Relaxed surfaces of Cr2Ni2Ge2O9 (P-3c1)

Miller indices refer to the conventional cell with roughly a = 5.0 Å, c = 13.3 Å. A slab's termination, or an adsorbate's site, needn't be the most stable one. Unless it was free, the lattice is the bulk crystal's, which may come from another functional.

A (01-12) slab (12 Cr, 12 Ge, 12 Ni and 54 O atoms), relaxed in r2SCAN:
90
Lattice="4.9611 0 0 0 15.8962 0 0 0 23.851" pbc="T T F"
O 3.362 4.821 7.183
O 4.186 7.479 7.238
O 4.079 12.769 7.183
O 3.256 15.427 7.238
O 4.251 2.229 7.276
O 3.191 10.177 7.276
Ni 2.538 1.351 7.562
Ni 4.904 9.299 7.562
Ge 4.819 3.968 7.748
Cr 2.654 6.551 7.695
Ge 2.623 11.916 7.748
Cr 4.788 14.5 7.695
O 1.407 2.857 8.222
O 0.916 5.455 8.179
O 1.074 10.805 8.222
O 1.564 13.403 8.179
O 0.883 0.204 8.278
O 1.598 8.152 8.278
Cr 0.016 7.073 8.947
Cr 2.465 15.021 8.947
Ge 4.959 1.676 8.989
Ni 2.441 4.302 9.038
Ge 2.483 9.624 8.989
Ni 0.039 12.25 9.038
O 4.228 3.476 9.422
O 3.213 11.424 9.422
O 3.285 0.918 9.458
O 3.259 6.224 9.498
O 4.156 8.866 9.458
O 4.183 14.173 9.498
O 0.768 1.74 10.727
O 1.713 9.688 10.727
O 0.847 7.063 10.777
O 1.634 15.012 10.777
O 1.765 4.485 10.885
O 0.716 12.433 10.885
Cr 2.47 0.903 11.246
Ni 0.006 3.664 11.2
Ge 2.473 6.27 11.217
Cr 0.011 8.851 11.246
Ni 2.475 11.612 11.2
Ge 0.008 14.218 11.217
O 3.885 5.135 11.925
O 3.375 7.773 11.886
O 3.557 13.083 11.925
O 4.066 15.721 11.886
O 3.375 2.498 11.964
O 4.067 10.446 11.964
Cr 0.011 1.42 12.605
Ge 2.473 4 12.634
Cr 2.47 9.368 12.605
Ge 0.008 11.948 12.634
Ni 0.006 6.607 12.651
Ni 2.475 14.555 12.651
O 1.765 5.786 12.966
O 0.716 13.734 12.966
O 1.713 0.583 13.124
O 0.846 3.207 13.074
O 0.768 8.531 13.124
O 1.634 11.155 13.074
O 4.156 1.405 14.393
O 3.259 4.046 14.353
O 4.229 6.795 14.429
O 3.286 9.353 14.393
O 4.183 11.994 14.353
O 3.213 14.743 14.429
Ni 2.441 5.969 14.812
Ni 0.039 13.917 14.812
Ge 2.483 0.647 14.861
Cr 0.015 3.197 14.904
Ge 4.959 8.595 14.861
Cr 2.465 11.145 14.904
O 1.598 2.118 15.572
O 1.407 7.414 15.629
O 0.883 10.066 15.572
O 1.074 15.362 15.629
O 0.916 4.816 15.671
O 1.564 12.764 15.671
Ge 4.819 6.302 16.103
Ge 2.623 14.25 16.103
Cr 2.654 3.719 16.155
Cr 4.788 11.667 16.155
Ni 4.904 0.972 16.289
Ni 2.538 8.92 16.289
O 3.191 0.094 16.575
O 4.186 2.791 16.612
O 4.251 8.042 16.575
O 3.256 10.739 16.612
O 3.362 5.449 16.668
O 4.079 13.397 16.668

A (0001) slab (8 Cr, 8 Ge, 8 Ni and 36 O atoms), relaxed in r2SCAN:
60
Lattice="4.9611 0 0 0 8.593 0 0 0 27.6535" pbc="T T F"
O 2.768 3.758 7.142
O 0.887 7.815 7.11
O 3.548 0.283 7.219
Ni 3.41 2.066 7.275
Ni 2.481 7.424 7.927
Ge 4.942 8.537 8.393
Ge 2.576 4.242 8.783
O 4.23 1.53 9.264
O 1.77 5.777 9.26
O 4.096 7.161 9.317
O 1.677 2.857 9.449
O 4.238 4.28 9.429
O 1.697 8.541 9.44
Cr 2.567 1.407 10.378
Cr 0.069 5.755 10.357
Cr 0.071 2.856 10.558
Cr 2.55 7.17 10.61
O 3.394 0.049 11.595
O 0.956 1.398 11.597
O 3.336 2.822 11.606
O 0.914 4.38 11.573
O 3.447 5.705 11.59
O 0.849 7.126 11.604
Ge 0.087 0.002 12.488
Ge 2.561 4.292 12.481
Ni 2.559 1.435 13.021
Ni 0.086 5.729 13.013
O 1.495 0.001 13.832
O 4.332 1.219 13.831
O 1.851 3.078 13.824
O 3.976 4.296 13.823
O 1.861 5.52 13.823
O 4.342 7.37 13.833
Ni 0.078 2.862 14.634
Ni 2.566 7.162 14.641
Ge 0.08 0.005 15.174
Ge 2.568 4.295 15.167
O 0.855 1.475 16.049
O 3.437 2.9 16.059
O 0.914 4.248 16.06
O 3.329 5.764 16.052
O 0.966 7.186 16.065
O 3.395 8.511 16.082
Cr 0.069 5.721 17.045
Cr 2.552 1.441 17.097
Cr 0.087 2.89 17.277
Cr 2.549 7.135 17.298
O 1.758 0.017 18.226
O 4.158 1.44 18.206
O 4.178 4.35 18.215
O 1.616 5.73 18.339
O 1.749 2.767 18.391
O 4.251 7.113 18.396
Ge 0.096 0.055 18.872
Ge 2.462 4.353 19.262
Ni 0.001 5.466 19.728
Ni 0.929 2.232 20.38
O 1.067 4.015 20.436
O 0.288 0.539 20.513
O 3.368 5.075 20.546

A (10-12) slab (12 Cr, 12 Ge, 12 Ni and 54 O atoms), relaxed in r2SCAN:
90
Lattice="4.9611 0 0 0 15.8962 0 0 0 25.1914" pbc="T T F"
O 3.432 2.584 7.049
O 3.944 10.55 7.134
O 3.259 13.306 7.145
Cr 4.845 3.772 7.754
Cr 2.744 11.888 7.766
O 0.507 7.912 7.995
O 1.952 15.819 7.969
Ge 2.533 1.586 8.099
Ge 4.947 9.601 8.163
O 1.362 4.986 8.406
O 1.099 12.798 8.442
O 0.87 2.182 8.483
O 1.649 10.203 8.495
Ni 0.25 0.314 8.857
Ni 2.256 8.311 8.857
Ni 2.546 14.176 8.925
Ni 4.909 6.269 9.061
O 3.985 4.282 9.49
O 3.449 12.113 9.522
O 3.102 6.781 9.646
O 4.341 14.68 9.648
O 3.438 1.513 9.663
O 4.008 9.459 9.691
Ge 2.331 4.958 9.936
Ge 0.156 12.914 9.969
Cr 4.931 2.659 10.271
Cr 2.498 10.583 10.323
O 0.989 6.13 10.744
O 1.5 14.098 10.735
O 0.774 0.832 10.767
O 1.669 3.428 10.837
O 1.691 8.772 10.772
O 0.805 11.369 10.874
Cr 2.477 1.628 11.366
Cr 0.002 9.577 11.389
Ge 2.453 7.193 11.481
Ge 0.034 15.147 11.488
O 3.126 5.467 11.767
O 4.311 13.399 11.764
O 4.039 2.695 12.037
O 4.104 7.934 12.026
O 3.336 15.881 12.035
O 3.4 10.627 12.059
Ni 4.912 5.993 12.418
Ni 2.526 13.946 12.423
Ni 2.434 3.906 12.767
Ni 0.048 11.859 12.771
O 1.56 7.225 13.13
O 1.624 1.971 13.154
O 0.856 9.918 13.163
O 0.921 15.157 13.152
O 0.648 4.452 13.425
O 1.834 12.385 13.422
Ge 4.926 2.705 13.702
Ge 2.507 10.658 13.709
Cr 2.482 0.328 13.824
Cr 4.958 8.275 13.8
O 4.155 6.482 14.315
O 4.186 1.124 14.422
O 3.269 9.08 14.417
O 3.971 11.722 14.445
O 3.291 14.424 14.352
O 3.46 3.754 14.455
Cr 2.462 7.269 14.867
Cr 0.029 15.193 14.918
Ge 4.804 4.938 15.22
Ge 2.629 12.894 15.253
O 1.522 0.442 15.526
O 0.619 3.172 15.542
O 0.952 8.393 15.499
O 1.858 11.071 15.543
O 1.511 5.739 15.667
O 0.975 13.57 15.699
Ni 0.05 11.583 16.129
Ni 4.71 1.642 16.332
Ni 2.414 3.676 16.264
Ni 2.704 9.541 16.332
O 3.861 5.054 16.747
O 3.31 7.648 16.694
O 4.09 15.67 16.706
O 3.598 12.866 16.784
Ge 0.013 8.251 17.027
Ge 2.427 0.37 17.091
O 3.008 2.033 17.22
O 4.453 9.94 17.194
Cr 2.216 5.964 17.423
Cr 0.115 14.08 17.435
O 1.701 4.545 18.044
O 1.016 7.302 18.055
O 1.528 15.268 18.14

A (01-13) slab (16 Cr, 16 Ge, 16 Ni and 72 O atoms, net moment 2 μB), relaxed in r2SCAN with the first 51 atoms held:
120
Lattice="4.9611 0 0 -2.4806 18.5738 0 0 0 28.0207" pbc="T T F"
O 0.706 18.3 11.387
O -0.706 9.219 11.6
O 1.588 3.15 11.727
Ge 0 7.404 11.651
O 1.716 15.583 11.78
Ni 2.481 17.568 11.8
Cr 2.481 4.867 12.108
O 3.303 6.714 12.214
O 1.069 0.574 12.267
O 0.823 13.008 12.32
Cr 0 14.855 12.426
Ni 0 2.154 12.733
O 4.196 4.139 12.753
O -0.893 16.572 12.807
O 1.775 10.504 12.933
Ge 2.481 12.319 12.882
O 3.186 1.423 13.147
Ge 0 18.182 13.198
O 0.765 7.787 13.327
Ni 0 9.772 13.347
O -1.588 13.928 13.274
Cr 2.481 15.645 13.654
O -1.069 11.352 13.813
O 1.658 17.492 13.761
O 1.658 5.212 13.866
Cr 2.481 7.059 13.973
Ni 0 12.932 14.28
O 0.765 14.917 14.3
Ge 0 4.522 14.429
O 3.373 8.776 14.353
O 0.706 2.708 14.48
Ge 2.481 10.385 14.745
O 1.775 12.2 14.694
O 4.068 6.132 14.82
Ni 2.481 1.976 14.894
O -0.765 18.565 14.874
Cr 0 7.848 15.201
O 0.823 9.696 15.307
O 3.55 3.556 15.36
O -1.658 15.99 15.413
Cr 2.481 17.837 15.519
Ni 2.481 5.136 15.827
O 1.716 7.121 15.847
O 4.068 0.98 15.9
O -0.706 13.485 16.027
Ge 0 15.3 15.975
O 0.706 4.404 16.24
Ge 0 2.589 16.292
O 3.246 10.769 16.421
Ni 2.481 12.754 16.441
O 0.893 16.909 16.367
O 0.879 1.853 7.218
O -0.819 17.885 7.708
Cr 2.237 1.13 7.87
O 3.271 2.652 8.155
O -1.774 15.382 8.264
Ge 2.643 17.182 8.41
O 4.076 0.129 8.523
Ge 2.412 4.345 8.494
Ni -0.06 14.58 8.728
O -0.772 12.728 8.754
Cr -0.045 1.958 8.945
O 1.083 16.168 9.111
O 0.761 3.732 9.16
O 3.368 10.101 9.196
Cr 2.658 11.9 9.373
Ni 0.065 17.757 9.615
O 1.665 1.137 9.687
O 1.601 13.582 9.655
O -0.689 7.553 9.804
Ge -0.125 9.351 9.876
O 0.924 10.912 10.052
Ge 2.478 15.169 10.071
O -1.723 17.002 10.135
O 3.233 4.845 10.249
Ni 2.532 6.791 10.256
Cr 0.017 12.652 10.508
O 1.427 8.381 10.627
O -0.811 14.506 10.67
O 4.108 2.245 10.757
Cr -0.014 4.088 10.868
Ni 2.448 9.962 11.13
O 0.913 5.825 11.227
O 3.257 11.927 11.212
Ge 2.485 1.558 11.349
Cr 2.444 0.046 16.783
O 1.633 1.905 16.841
O -0.812 8.191 16.959
O 1.405 14.305 16.969
Cr 0.015 10.03 17.112
Ni 2.493 15.94 17.382
O -1.712 17.868 17.417
O 3.215 5.701 17.507
O 0.947 11.762 17.547
Ge 2.473 7.529 17.562
Ge -0.08 13.288 17.731
O -0.676 15.138 17.915
O 4.189 3.003 17.953
Ni 0.042 4.958 18.022
O 1.601 9.122 17.969
Cr 2.663 10.797 18.252
O -1.573 12.599 18.409
O 3.281 0.447 18.465
O 1.069 6.543 18.534
Cr 2.448 2.285 18.601
Ni -0.063 8.129 18.91
O -0.766 9.98 18.874
O 1.553 4.017 19.078
O 1.808 16.419 19.08
Ge 2.628 5.537 19.247
O 3.18 7.338 19.363
Ni 0.023 16.155 19.424
Ge 2.432 18.133 19.351
O 0.898 1.349 19.528
Cr -0.158 2.998 19.779
O 4.081 4.806 19.957
O -0.963 17.535 20.14
Ni 2.483 0.528 20.344
O 3.2 2.246 20.382
O 1.52 18.351 20.882

A (0001) slab (16 Cr, 16 Ge, 16 Ni and 72 O atoms, net moment 2 μB), relaxed in r2SCAN with the first 56 atoms held:
120
Lattice="9.9223 0 0 -4.9611 8.593 0 0 0 28.4675" pbc="T T F"
Cr 0 2.864 11.44
Cr 4.961 2.864 11.44
Cr -2.481 7.161 11.44
Cr 2.481 7.161 11.44
O 3.303 0.074 12.412
O 8.265 0.074 12.412
O 0.893 1.399 12.412
O 5.854 1.399 12.412
O 3.246 2.824 12.412
O 8.207 2.824 12.412
O 0.823 4.37 12.412
O 5.784 4.37 12.412
O -1.588 5.695 12.412
O 3.373 5.695 12.412
O 0.765 7.121 12.412
O 5.726 7.121 12.412
Ge 0 0 13.298
Ge 4.961 0 13.298
Ge -2.481 4.296 13.298
Ge 2.481 4.296 13.298
Ni 2.481 1.432 13.827
Ni 7.442 1.432 13.827
Ni 0 5.729 13.827
Ni 4.961 5.729 13.827
O 1.411 0 14.641
O 6.373 0 14.641
O -0.706 1.222 14.641
O 4.255 1.222 14.641
O 1.775 3.074 14.641
O 6.736 3.074 14.641
O -1.069 4.296 14.641
O 3.892 4.296 14.641
O -3.186 5.519 14.641
O 1.775 5.519 14.641
O -0.706 7.371 14.641
O 4.255 7.371 14.641
Ni 0 2.864 15.455
Ni 4.961 2.864 15.455
Ni -2.481 7.161 15.455
Ni 2.481 7.161 15.455
Ge 0 0 15.983
Ge 4.961 0 15.983
Ge -2.481 4.296 15.983
Ge 2.481 4.296 15.983
O 0.765 1.472 16.87
O 5.726 1.472 16.87
O -1.588 2.898 16.87
O 3.373 2.898 16.87
O 0.823 4.223 16.87
O 5.784 4.223 16.87
O -1.716 5.769 16.87
O 3.246 5.769 16.87
O -4.068 7.194 16.87
O 0.893 7.194 16.87
O -1.658 8.519 16.87
O 3.303 8.519 16.87
Ni 2.54 1.32 7.589
Ni 7.509 1.539 7.589
Ni 4.835 5.733 7.589
O 5.735 1.204 8.025
O 0.732 1.354 7.993
O 3.136 3.024 8.025
O -1.666 3.212 7.992
O 6.012 4.365 8.025
O 3.012 5.544 7.992
O -4.155 7.282 7.993
O -1.346 8.43 7.992
O 3.423 8.55 7.993
Ni 4.961 2.864 8.747
Ni -0.034 2.863 8.874
Ni 2.498 7.132 8.874
Ni -2.465 7.19 8.874
Ge 0 0 8.988
Ge 4.915 0.132 9.266
Ge 7.35 4.191 9.266
Ge 2.618 4.27 9.266
O -0.843 4.277 10.129
O 1.678 5.724 10.129
O -0.835 7.184 10.129
O -0.753 1.48 10.185
O 4.158 1.502 10.205
O 6.543 2.85 10.205
O 1.583 2.955 10.175
O 4.183 4.242 10.205
O -3.193 5.744 10.175
O 4.055 7.201 10.185
O -3.303 8.505 10.185
O 1.61 8.486 10.175
Cr 2.448 1.423 11.149
Cr 7.466 1.408 11.149
Cr 0 5.729 11.146
Cr 4.97 5.761 11.149
Cr 0 5.729 17.8
Cr 2.508 1.418 17.94
Cr 7.44 1.463 17.94
Cr 4.935 5.712 17.94
Cr 0.018 2.835 18.076
Cr -2.515 7.16 18.076
Cr 2.497 7.191 18.076
Cr 4.961 2.864 18.158
O -0.739 4.341 18.974
O 1.571 5.782 18.974
O -0.832 7.062 18.974
O 1.675 0.026 19.078
O 6.651 0.048 19.096
O 9.062 1.438 19.078
O 1.677 2.809 19.096
O 6.555 5.736 19.096
O 4.146 7.129 19.078
O 4.155 1.343 19.193
O 6.682 2.926 19.193
O 4.047 4.324 19.193
Ge 2.327 4.345 19.725
Ge -2.362 4.405 19.725
Ge 0.035 8.436 19.725
Ge 0 0 19.77
Ni 0 5.729 21.078
O 1.538 4.677 21.267
O -1.68 4.922 21.267
O 0.141 7.586 21.267
